Relaxed structures: amorphous Si75Zr25 oxynitride with 25% N

A learned potential made each cell by melting and quenching, and DFT then relaxed it at 0 K.

A cell of the glass, with its volume free (N16O48Si27Zr9), relaxed in r2SCAN+rVV10:
100
Lattice="10.9997 0 0 0 10.9997 0 0 0 10.9997" pbc="T T T"
Zr 7.711 6.824 0.13
O 9.716 7.006 0.149
Zr 3.966 2.994 0.247
O 6.473 0.003 0.301
Si 9.905 0.205 0.324
O 9.389 1.747 0.368
O 2.944 10.197 0.449
Si 0.818 4.405 0.566
O 0.49 10.986 0.637
O 6.865 5.169 0.834
Si 0.121 7.381 0.864
Si 9.856 3.135 1.051
N 1.045 5.968 1.257
N 4.161 5.787 1.482
O 8.901 10.548 1.477
Si 7.329 0.003 1.652
O 2.77 1.527 1.709
N 0.414 3.101 1.683
Si 5.665 4.917 1.904
O 7.675 7.582 1.89
Si 3.066 10.889 1.901
N 5.243 3.256 1.983
O 8.858 3.684 2.213
O 10.758 8.302 2.208
O 4.593 10.814 2.447
O 7.019 1.314 2.512
Si 1.643 2.467 2.6
O 6.945 9.797 2.694
Zr 2.427 5.792 2.86
O 2.202 9.992 2.895
O 2.46 3.81 3.039
O 4.858 8.268 2.951
Zr 8.958 8.368 3.08
Si 6.001 2.383 3.207
Si 5.43 9.749 3.317
N 6.114 5.608 3.412
O 9.339 1.652 3.721
N 1.179 1.381 3.777
Si 8.762 3.174 3.766
Si 5.207 6.959 3.826
O 9.483 6.66 4.014
O 1.553 7.205 3.989
N 7.104 3.287 4.211
Si 10.64 0.909 4.298
O 4.967 1.651 4.318
Zr 1.159 9.097 4.294
N 10.245 10.244 4.286
O 3.835 6.3 4.572
Si 6.612 4.791 4.875
N 9.768 3.931 4.979
N 5.647 10.076 4.982
O 8.164 8.86 5.119
Si 9.402 5.62 5.253
N 5.819 7.418 5.335
Si 5.394 0.67 5.58
Zr 2.204 1.327 5.626
O 7.83 5.515 5.667
Si 9.503 9.727 5.744
O 1.907 10.354 5.699
O 2.199 3.368 5.831
Si 6.592 8.821 5.822
O 10.884 1.53 5.869
O 5.391 4.844 5.997
Si 4.689 6.34 6.088
O 10.721 8.61 6.107
O 6.718 1.217 6.256
Si 10.085 2.924 6.389
O 10.304 6.1 6.505
O 4.096 0.753 6.596
N 8.943 10.689 6.944
O 8.768 2.412 7.168
Si 7.918 1.01 7.347
Si 10.783 7.429 7.296
O 0.096 3.628 7.433
Si 1.722 3.558 7.359
N 4.058 6.949 7.513
N 6.741 8.8 7.462
O 2.132 2.042 7.924
O 1.291 7.209 7.868
O 2.369 4.82 8.092
Si 2.648 6.404 8.322
O 9.704 7.953 8.341
Zr 3.325 0.544 8.626
Zr 8.466 9.514 8.72
N 7.269 0.56 8.825
Zr 5.429 8.251 8.825
O 4.903 10.177 9.202
O 1.788 10.429 9.245
Si 5.938 0.442 9.809
N 4.584 1.534 9.924
O 3.011 6.638 9.912
O 7.245 8.512 9.997
O 9.707 10.448 9.958
O 4.633 4.488 10.175
O 5.542 6.888 10.365
O 2.128 3.789 10.845
Si 4.259 5.957 10.767
Si 1.463 9.955 10.763
O 10.28 4.253 10.906
O 0.974 8.431 10.921

A cell of the glass, with its volume free (N16O48Si27Zr9), relaxed in r2SCAN+rVV10:
100
Lattice="11.0161 0 0 0 11.0161 0 0 0 11.0161" pbc="T T T"
N 2.567 2.753 0.149
N 5.476 3.142 0.245
O 9.274 9.243 0.749
O 6.545 0.504 0.844
O 9.95 4.398 0.82
Si 5.73 4.785 0.928
O 3.982 4.927 0.92
Zr 2.315 6.25 0.851
O 5.316 9.135 1.044
O 2.594 10.76 1.094
Si 1.899 2.927 1.713
N 0.042 6.75 1.821
O 1.239 4.442 1.913
O 0.712 1.864 1.962
O 0.86 9.086 2.013
Si 10.711 5.089 2.064
O 7.479 7.971 2.423
Si 6.013 8.746 2.439
Si 2.124 10.046 2.444
N 6.226 4.863 2.509
Zr 8.825 9.787 2.531
O 2.937 6.589 2.672
O 3.019 2.826 2.874
O 9.985 0.279 3.021
Si 0.203 7.938 3.037
O 6.652 10.23 3.006
O 6.253 2.127 3.076
O 3.181 9.083 3.238
Si 0.331 1.081 3.364
O 9.862 4.877 3.397
O 5.273 7.696 3.378
Si 5.966 0.638 3.622
O 9.833 8.508 3.619
N 1.695 0.07 3.747
O 4.411 0.299 3.697
Si 6.2 3.641 3.733
Zr 6.875 6.411 3.757
Si 2.851 7.616 3.904
O 1.23 7.66 4.245
O 0.003 2.195 4.474
Si 3.196 3.217 4.453
O 4.727 3.807 4.525
N 7.476 4.249 4.637
Si 3.133 0.26 4.753
Si 9.038 4.779 4.825
O 1.823 4.066 4.887
O 6.746 0.662 5.035
O 8.647 6.383 5.222
O 3.483 7.254 5.336
N 3.052 1.801 5.405
Si 0.502 3.297 5.559
O 6.044 6.719 5.636
O 7.143 9.039 5.656
O 10.221 4.265 5.82
O 3.566 10.342 6.038
Si 7.383 10.59 6.006
O 9.013 10.75 6.074
Si 4.649 7.128 6.423
Zr 7.727 7.41 6.745
Si 2.589 2.168 7.014
N 0.898 2.476 7.015
O 3.337 3.607 7.055
O 4.558 5.766 7.335
Si 9.702 9.985 7.341
O 0.288 10.131 7.374
O 6.631 10.907 7.438
O 9.21 8.471 7.483
O 8.673 2.484 7.615
O 5.976 3.4 7.702
N 4.778 8.227 7.702
Si 4.56 4.209 7.854
Zr 4.3 10.239 7.92
O 3.216 1.25 8.179
O 7.024 6.535 8.45
Zr 10.512 2.017 8.463
Si 7.378 2.929 8.469
O 9.063 10.881 8.598
Si 0.951 10.098 8.899
Si 7.423 10.964 8.945
O 2.582 9.883 8.965
O 10.603 3.715 9.412
O 7.767 4.178 9.427
N 4.074 4.627 9.401
Zr 4.82 6.71 9.387
N 7.117 1.571 9.49
N 0.679 0.624 9.551
O 0.324 8.816 9.659
Si 7.62 5.755 9.789
N 6.756 9.67 9.756
N 9.218 6.252 10.086
N 4.711 0.401 10.223
Si 10.371 4.985 10.347
Zr 2.595 0.773 10.393
O 0.729 5.899 10.5
O 3.396 7.308 10.616
Si 5.958 1.607 10.754
Si 3.905 3.697 10.776
N 6.3 5.964 10.854
Zr 10.324 7.793 10.953
Si 5.805 10.263 10.979

A cell of the glass, with its volume free (N16O48Si27Zr9), relaxed in r2SCAN+rVV10:
100
Lattice="11.1352 0 0 0 11.1352 0 0 0 11.1352" pbc="T T T"
O 10.201 10.559 0.007
Si 0.655 10.93 0.141
Si 3.663 4.296 0.505
O 7.15 6.804 0.612
O 1.465 9.67 0.823
O 1.107 1.162 0.89
N 3.64 2.655 0.96
N 0.807 6.98 0.962
Zr 5.715 2.709 1.056
Zr 3.979 9.768 1.077
N 7.561 4.221 1.647
Si 2.511 1.644 1.732
Si 1.513 8.308 1.739
O 4 5.155 1.856
Si 7.449 5.914 1.915
O 5.809 9.878 1.925
O 3.254 0.232 1.994
Si 8.943 3.512 2.218
N 3.139 8.141 2.183
N 10.448 4.144 2.395
O 8.865 6.498 2.444
O 8.775 1.997 2.732
Zr 10.769 6.365 2.698
O 6.152 1.979 2.865
O 6.349 6.362 3.025
O 0.488 8.453 3.043
N 1.954 2.542 3.09
O 1.382 5.26 3.222
Si 0.7 3.695 3.284
Zr 3.4 6.366 3.316
Si 6.056 10.168 3.505
Si 7.482 1.611 3.699
N 7.484 11.059 4.002
O 4.803 11.039 4.083
O 6.198 8.729 4.254
Si 6.234 7.11 4.477
O 8.975 8.863 4.598
O 2.07 7.092 4.741
Si 2.296 2.855 4.835
N 10.506 6.648 4.902
O 7.662 2.593 5.008
N 0.64 3.443 4.992
N 4.722 6.589 5.002
Zr 0.763 8.42 5.134
Si 8.341 10.237 5.235
N 3.047 4.369 5.367
O 7.592 6.781 5.375
Si 9.084 7.437 5.427
Si 4.434 0.647 5.471
N 2.84 1.347 5.519
O 5.757 4.335 5.744
Zr 1.046 5.319 5.783
O 9.669 10.97 5.818
O 5.48 1.765 5.971
Si 4.405 5.229 5.996
O 1.519 10.091 5.954
Si 6.537 2.989 6.138
O 7.343 10.057 6.521
O 4.686 10.547 6.515
Si 1.851 0.418 6.584
O 9.497 8.119 6.885
O 1.301 7.333 6.992
O 0.443 1.037 7.087
Si 10.047 0.569 7.216
O 9.119 1.858 7.312
Si 5.994 10.236 7.398
O 0.32 4.783 7.577
N 7.007 3.329 7.749
N 4.281 5.646 7.7
O 2.792 0.406 7.923
O 5.665 8.867 8.187
O 9.351 6.141 8.433
O 6.224 0.27 8.509
Si 8.384 2.692 8.464
Si 9.617 7.728 8.461
Si 1.417 7.882 8.473
O 9.685 10.822 8.545
O 2.617 9.023 8.561
Zr 5.739 4.705 8.819
Si 10.4 4.943 8.769
Zr 4.347 7.488 8.789
O 11.098 8.256 8.989
O 9.462 3.691 9.114
O 6.252 6.628 9.217
Si 2.637 10.604 9.201
O 2.117 6.87 9.572
N 8.698 8.521 9.584
O 1.146 10.907 9.738
O 7.978 1.803 9.772
Si 6.853 0.652 9.942
Si 9.197 10.102 9.924
O 11.094 5.382 10.153
Zr 6.804 8.129 10.445
O 3.709 10.651 10.353
O 7.661 10.479 10.507
N 5.084 4.263 10.652
O 4.742 8.232 10.664
Si 1.276 6.034 10.793
O 2.266 4.799 11.037
O 5.872 1.098 11.1

A cell of the glass, with its volume free (N16O48Si27Zr9), relaxed in r2SCAN+rVV10:
100
Lattice="11.1037 0 0 0 11.1037 0 0 0 11.1037" pbc="T T T"
O 2.296 8.194 0.348
Si 7.056 9.487 0.346
O 1.988 3.835 0.411
O 7.03 7.858 0.425
O 1.684 10.773 0.476
O 9.681 1.434 0.599
N 8.66 10.03 0.558
O 7.058 1.115 0.809
Si 3.143 6.876 0.769
N 4.095 0.801 0.936
N 10.945 5.393 0.963
O 6.431 5.244 1.094
O 4.639 7.236 1.144
Si 8.54 0.532 1.349
Si 6.188 6.828 1.373
Zr 0.409 7.431 1.408
O 5.96 10.053 1.4
Si 5.694 0.601 1.574
Si 1.32 4.741 1.636
Si 2.539 0.363 1.7
N 2.15 6.193 1.908
O 1.506 1.58 2.069
O 10.47 8.354 2.78
O 6.519 7.104 2.917
N 8.5 0.393 3.016
O 5.705 1.19 3.041
O 1.318 3.909 3.032
N 2.677 10.494 3.097
Si 0.994 2.359 3.419
N 10.482 2.307 3.904
Si 9.72 0.746 4.131
Si 5.738 6.895 4.328
Si 10.374 8.918 4.294
N 10.973 10.561 4.346
O 4.415 7.792 4.423
Zr 4.179 9.791 4.429
Si 1.585 10.905 4.432
O 1.725 1.453 4.607
Zr 6.833 0.794 4.651
O 5.683 5.348 4.773
N 6.339 9.939 4.754
O 8.902 8.988 4.943
O 8.506 4.147 5.038
O 4.482 0.617 5.148
O 0.006 7.693 5.123
Si 9.553 2.902 5.273
O 6.887 7.399 5.449
N 8.758 1.376 5.464
Si 7.418 8.969 5.553
N 2.349 9.923 5.64
Zr 7.168 5.126 6.099
O 10.468 3.532 6.504
Si 0.193 7.186 6.646
Si 4.617 0.742 6.731
O 6.13 1.282 6.852
N 1.343 5.942 6.853
O 7.561 9.455 7.138
Si 1.892 9.452 7.166
O 3.335 1.593 7.284
O 6.676 3.777 7.37
O 9.928 6.685 7.409
O 0.488 8.642 7.403
O 4.588 10.35 7.411
O 4.612 6.075 7.563
Zr 0.542 4.169 7.924
N 7.418 6.436 7.887
Zr 2.737 6.297 8.24
O 1.706 10.771 8.201
Si 2.16 1.257 8.322
O 0.778 2.066 8.297
N 2.854 8.47 8.272
Si 5.854 6.575 8.485
Zr 6.859 2.246 8.623
Si 8.848 6.806 8.618
Si 7.147 9.09 8.638
Si 4.318 9.291 8.611
N 5.653 8.258 8.709
O 8.677 1.479 8.812
O 2.621 4.141 8.836
O 8.669 8.465 9.237
O 0.659 5.785 9.368
O 5.307 1.286 9.507
O 10.489 3.73 9.726
O 10.571 10.61 9.723
O 2.719 1.432 9.828
Zr 10.245 1.622 9.838
O 5.75 5.832 9.893
O 6.844 10.09 9.885
O 3.887 10.185 9.933
O 9.235 6.012 9.961
Zr 1.45 9.525 10.138
O 7.069 3.512 10.185
Si 4.09 0.702 10.348
Si 3.071 4.278 10.411
Si 10.612 5.253 10.422
O 3.163 5.966 10.458
Si 9.697 9.42 10.465
Si 6.016 4.521 10.795
N 10.924 8.34 10.776
O 4.54 3.778 10.852

A cell of the glass, with its volume free (N16O48Si27Zr9), relaxed in r2SCAN+rVV10:
100
Lattice="10.848 0 0 0 10.848 0 0 0 10.848" pbc="T T T"
O 6.511 4.475 0.135
Si 0.04 1.704 0.266
Si 1.204 5.744 0.723
O 3.866 2.799 0.751
O 2.376 6.886 0.811
O 4.331 8.835 0.755
Si 4.753 10.429 0.866
O 9.503 1.57 1.082
O 1.912 4.406 1.204
O 1.284 1.935 1.271
O 8.283 6.232 1.414
O 3.306 0.096 1.462
Zr 5.614 3.412 1.464
Si 2.497 2.947 1.621
O 10.741 6.074 1.723
N 1.003 9.481 1.697
O 7.107 2.221 2.07
O 5.818 10.66 2.066
Si 8.737 2.292 2.305
O 9.277 3.846 2.318
O 9.285 8.531 2.275
Si 2.471 9.944 2.419
Si 9.358 5.463 2.46
O 5.608 7.294 2.786
Si 10.738 8.879 2.892
O 5.452 4.498 3.047
Zr 7.571 7.647 3.065
O 3.299 8.757 3.218
N 2.95 2.761 3.283
Zr 6.731 0.604 3.664
N 8.755 1.313 3.661
Si 4.309 7.488 3.746
O 0.931 4.757 3.79
O 2.274 10.813 3.795
N 8.853 6.124 3.899
N 0.698 7.687 3.86
N 3.278 6.107 3.956
O 10.546 10.071 3.99
O 7.301 9.468 4.124
Si 1.605 6.211 4.237
Si 2.314 1.543 4.32
N 0.587 1.836 4.328
Zr 4.123 4.139 4.412
Si 10.098 0.702 4.473
O 5.706 2.237 4.694
Si 0.515 3.5 4.741
O 9.876 3.819 5.246
O 7.227 7.415 5.236
N 4.814 8.26 5.175
Zr 3.485 9.853 5.411
N 5.589 10.64 5.384
Si 8.612 6.58 5.505
Si 6.34 8.992 5.486
Si 0.414 7.821 5.559
N 3.345 1.249 5.651
O 1.152 6.37 5.838
Si 5.031 1.306 5.882
O 9.554 0.405 5.979
O 1.616 3.489 5.966
O 9.714 7.712 6.015
O 1.345 8.937 6.31
O 4.471 4.098 6.39
N 8.37 5.4 6.72
Si 9.383 4.032 6.768
O 6.915 9.156 7.071
O 8.677 2.632 7.212
O 3.453 6.785 7.326
Si 9.52 1.213 7.372
O 3.647 9.732 7.409
O 5.492 1.544 7.491
Si 1.129 2.997 7.483
O 0.267 1.599 7.574
N 10.77 4.2 7.789
Zr 2.457 8.389 8.005
Zr 4.383 3.341 8.121
Si 7.55 5.668 8.21
N 6.173 6.747 8.25
O 8.658 0.387 8.443
O 2.45 2.907 8.376
O 6.595 4.198 8.362
Si 7.045 8.225 8.418
Si 4.515 6.403 8.485
O 8.413 7.278 8.753
Zr 6.687 0.413 8.96
O 4.223 4.988 9.18
Si 10.374 4.411 9.414
N 8.662 4.821 9.5
O 3.974 7.527 9.546
O 6.875 9.302 9.586
Si 7.315 3.749 9.775
O 7.159 2.167 9.938
N 1.999 9.008 9.992
N 0.283 5.758 10.132
O 10.7 3 10.162
O 0.305 0.297 10.371
O 5.19 0.324 10.362
O 10.239 8.648 10.521
Zr 9.402 6.908 10.619
Si 3.14 8.067 10.817
Si 0.664 9.62 10.83

A cell of the glass, with its volume free (N16O48Si27Zr9), relaxed in r2SCAN+rVV10:
100
Lattice="11.104 0 0 0 11.104 0 0 0 11.104" pbc="T T T"
O 4.223 1.248 0.228
O 2.028 5.804 0.173
O 1.495 1.888 0.33
O 6.699 7.5 0.377
O 9.361 5.427 0.467
Si 3.032 2.218 0.646
Si 3.477 5.201 0.575
Zr 10.504 1.828 0.849
Si 3.4 8.866 0.754
Si 8.097 0.235 0.924
O 7.195 3.845 0.964
Si 8.055 8.25 0.952
Si 0.743 9.456 1.394
O 2.31 9.865 1.444
O 0.663 7.86 1.721
N 7.995 9.812 1.66
N 8.584 1.665 1.769
O 3.761 7.68 1.762
Si 9.267 5.814 2.047
O 3.398 2.477 2.187
N 3.598 5.133 2.238
Si 7.789 3.095 2.312
N 8.689 7.408 2.26
O 10.855 10.328 2.31
O 11.096 2.661 2.632
N 8.694 4.39 2.991
N 10.7 5.75 3.021
Si 3.671 6.672 3.086
Si 0.627 7.042 3.117
Si 3.405 3.728 3.199
O 6.637 2.591 3.34
Zr 9.264 9.381 3.276
O 2.117 6.848 3.683
Si 0.611 2.879 4.129
O 2.091 3.489 4.065
O 10.919 8.108 4.118
Si 9.777 4.896 4.233
N 4.847 6.733 4.208
O 8.764 11.022 4.192
O 4.554 3.809 4.304
Si 5.771 2.855 4.656
O 0.447 1.47 4.939
N 11.012 4.144 5.148
O 4.304 9.245 5.208
O 5.235 1.486 5.313
O 8.844 5.712 5.32
Si 4.976 7.687 5.512
Zr 9.887 0.64 5.607
O 1.559 9.08 5.642
Si 0.102 8.359 5.742
O 8.866 2.307 5.788
O 6.656 3.669 5.828
N 9.994 9.486 6.085
Si 3.039 9.067 6.236
Si 0.676 5.134 6.34
O 2.311 5.107 6.381
N 6.488 7.48 6.396
N 0.18 6.858 6.559
Si 7.675 2.731 6.774
Zr 7.644 5.699 6.813
N 3.685 7.569 6.854
Zr 5.108 0.794 7.17
Si 3.326 5.967 7.337
O 5.582 9.788 7.469
O 3.031 10.174 7.452
N 6.97 1.418 7.566
Si 9.424 9.797 7.636
O 4.712 5.183 7.685
Si 6.587 8.562 7.663
O 9.373 0.324 7.769
O 8.149 3.905 7.817
O 0.064 4.822 7.863
O 4.267 2.427 8.081
Si 10.632 6.366 8.111
O 9.008 6.468 8.105
O 7.996 9.17 8.098
O 10.489 9.24 8.671
O 2.563 6.087 8.778
Zr 4.083 9.304 8.97
O 5.758 7.912 9.061
O 4.739 0.114 9.185
Zr 4.968 3.789 9.175
Zr 8.086 1.313 9.396
O 6.765 5.593 9.478
N 0.179 7.036 9.592
O 6.666 2.923 9.711
Si 1.795 6.771 10.007
Si 10.485 8.496 10.088
O 9.426 2.735 10.27
Si 5.991 6.772 10.261
Zr 8.166 4.332 10.41
O 2.697 8.157 10.394
O 9.029 8.269 10.717
Si 5.198 0.109 10.763
N 6.862 0.39 10.836
O 4.639 5.957 10.754
O 9.421 0.288 10.954
O 3.556 3.679 10.957
O 0.321 9.478 10.95
N 4.606 9.655 11.06
